Relaxed structures: RuAl(110) on HfO2(210) (polar orthorhombic hafnia structure)

The metal film is strained to fit the substrate, and the learned potential PET-MAD placed it. DFT then relaxed the substrate's upper half and the film's two nearest planes, with the rest of the film rigid.

The substrate's slab alone (32 Hf and 64 O atoms), relaxed in r2SCAN+rVV10:
96
Lattice="0 -10.0897 0 11.3171 -5.0449 0 0 0 27.9355" pbc="T T F"
O 10.199 -14.251 5.508
O 10.199 -9.206 5.508
O 4.4 -8.933 5.5
O 4.4 -3.888 5.5
Hf 5.941 -9.956 6.146
Hf 5.941 -4.911 6.146
O 7.528 -8.741 6.277
Hf 0.212 -8.022 6.303
O 7.528 -3.696 6.277
Hf 0.212 -2.978 6.303
O 7.642 -11.219 6.505
O 1.828 -9.152 6.467
O 7.642 -6.174 6.505
O 1.828 -4.107 6.467
O 1.839 -6.641 6.583
O 1.839 -1.596 6.583
O 5.185 -11.697 6.861
Hf 3.475 -7.803 6.874
O 5.185 -6.652 6.861
Hf 3.475 -2.758 6.874
Hf 9.126 -9.978 7.008
Hf 9.126 -4.933 7.008
O 10.366 -11.705 7.223
O 10.366 -6.66 7.223
Hf 7.016 -12.53 7.928
Hf 7.016 -7.485 7.928
O 11.048 -14.156 8.012
O 5.681 -9.193 7.959
O 11.048 -9.111 8.012
O 5.681 -4.148 7.959
Hf 1.586 -10.247 8.193
Hf 1.586 -5.202 8.193
O 3.173 -8.876 8.583
O 3.173 -3.831 8.583
O 8.513 -13.867 8.686
O 8.513 -8.822 8.686
O 3.252 -11.385 8.79
O 3.252 -6.34 8.79
O 8.553 -11.365 8.994
O 8.553 -6.32 8.994
Hf 10.24 -12.608 9.221
Hf 10.24 -7.563 9.221
O 0.805 -6.847 9.258
O 0.805 -1.802 9.258
O 5.848 -11.919 9.529
Hf 4.739 -10.086 9.523
O 5.848 -6.874 9.529
Hf 4.739 -5.041 9.523
O 1.339 -9.371 10.227
O 1.339 -4.326 10.227
Hf 2.493 -7.629 10.269
Hf 2.493 -2.584 10.269
Hf 8.379 -10.014 10.544
O 6.462 -9.358 10.54
Hf 8.379 -4.969 10.544
O 6.462 -4.313 10.54
O 10.041 -13.845 10.828
O 10.041 -8.8 10.828
O 4.003 -8.882 11.026
O 4.003 -3.837 11.026
O 10.063 -11.302 11.115
O 10.063 -6.257 11.115
O 4.078 -11.418 11.227
O 4.078 -6.373 11.227
Hf 5.686 -7.708 11.606
Hf 5.686 -2.663 11.606
O 7.538 -11.589 11.771
O 1.571 -6.665 11.828
O 7.538 -6.544 11.771
O 1.571 -1.62 11.828
Hf 0.246 -9.994 11.896
Hf 0.246 -4.949 11.896
O 8.203 -9.124 12.557
O 8.203 -4.079 12.557
Hf 9.445 -12.461 12.795
Hf 9.445 -7.416 12.795
Hf 3.793 -10.324 12.918
O 2.067 -9.167 12.906
Hf 3.793 -5.279 12.918
O 2.067 -4.122 12.906
O 5.417 -9.144 13.217
O 5.417 -4.099 13.217
O 10.926 -13.717 13.306
O 5.443 -11.655 13.33
O 10.926 -8.672 13.306
O 5.443 -6.61 13.33
O 11.06 -11.24 13.53
Hf 7.051 -10.507 13.467
O 11.06 -6.195 13.53
Hf 7.051 -5.462 13.467
Hf 1.321 -7.423 13.642
Hf 1.321 -2.378 13.642
O 8.384 -11.674 14.286
O 8.384 -6.629 14.286
O 2.856 -6.399 14.293
O 2.856 -1.354 14.293

The strained film alone (36 Al and 36 Ru atoms), relaxed in r2SCAN+rVV10:
72
Lattice="0 -10.0897 0 11.3171 -5.0449 0 0 0 27.9355" pbc="T T F"
Ru 9.814 -14.125 16.657
Ru 6.041 -12.443 16.657
Al 8.556 -11.883 16.678
Ru 11.071 -11.322 16.657
Ru 2.269 -10.762 16.657
Al 4.784 -10.201 16.678
Ru 7.299 -9.641 16.657
Al 9.814 -9.08 16.678
Al 1.012 -8.52 16.678
Ru 3.526 -7.959 16.657
Al 6.041 -7.399 16.678
Ru 8.556 -6.838 16.657
Al 11.071 -6.277 16.678
Al 2.269 -5.717 16.678
Ru 4.784 -5.156 16.657
Al 7.299 -4.596 16.678
Ru 1.012 -3.475 16.657
Al 3.526 -2.914 16.678
Ru 7.927 -13.284 18.747
Al 10.442 -12.724 18.734
Ru 4.155 -11.603 18.747
Al 6.67 -11.042 18.734
Ru 9.185 -10.482 18.747
Ru 0.383 -9.921 18.747
Al 2.898 -9.361 18.734
Ru 5.412 -8.8 18.747
Al 7.927 -8.239 18.734
Ru 10.442 -7.679 18.747
Ru 1.64 -7.118 18.747
Al 4.155 -6.558 18.734
Ru 6.67 -5.997 18.747
Al 9.185 -5.437 18.734
Al 0.383 -4.876 18.734
Ru 2.897 -4.316 18.747
Al 5.412 -3.755 18.734
Al 1.64 -2.074 18.734
Ru 9.813 -14.125 20.811
Ru 6.041 -12.443 20.811
Al 8.556 -11.883 20.81
Ru 11.071 -11.322 20.811
Ru 2.269 -10.762 20.811
Al 4.784 -10.201 20.81
Ru 7.298 -9.641 20.811
Al 9.813 -9.08 20.81
Al 1.011 -8.52 20.81
Ru 3.526 -7.959 20.811
Al 6.041 -7.399 20.81
Ru 8.556 -6.838 20.811
Al 11.071 -6.277 20.81
Al 2.269 -5.717 20.81
Ru 4.784 -5.156 20.811
Al 7.298 -4.596 20.81
Ru 1.011 -3.475 20.811
Al 3.526 -2.914 20.81
Ru 7.927 -13.284 22.916
Al 10.442 -12.724 22.915
Ru 4.155 -11.603 22.916
Al 6.67 -11.042 22.915
Ru 9.185 -10.482 22.916
Ru 0.383 -9.921 22.916
Al 2.897 -9.36 22.915
Ru 5.412 -8.8 22.916
Al 7.927 -8.239 22.915
Ru 10.442 -7.679 22.916
Ru 1.64 -7.118 22.916
Al 4.155 -6.558 22.915
Ru 6.67 -5.997 22.916
Al 9.185 -5.437 22.915
Al 0.383 -4.876 22.915
Ru 2.897 -4.316 22.916
Al 5.412 -3.755 22.915
Al 1.64 -2.073 22.915
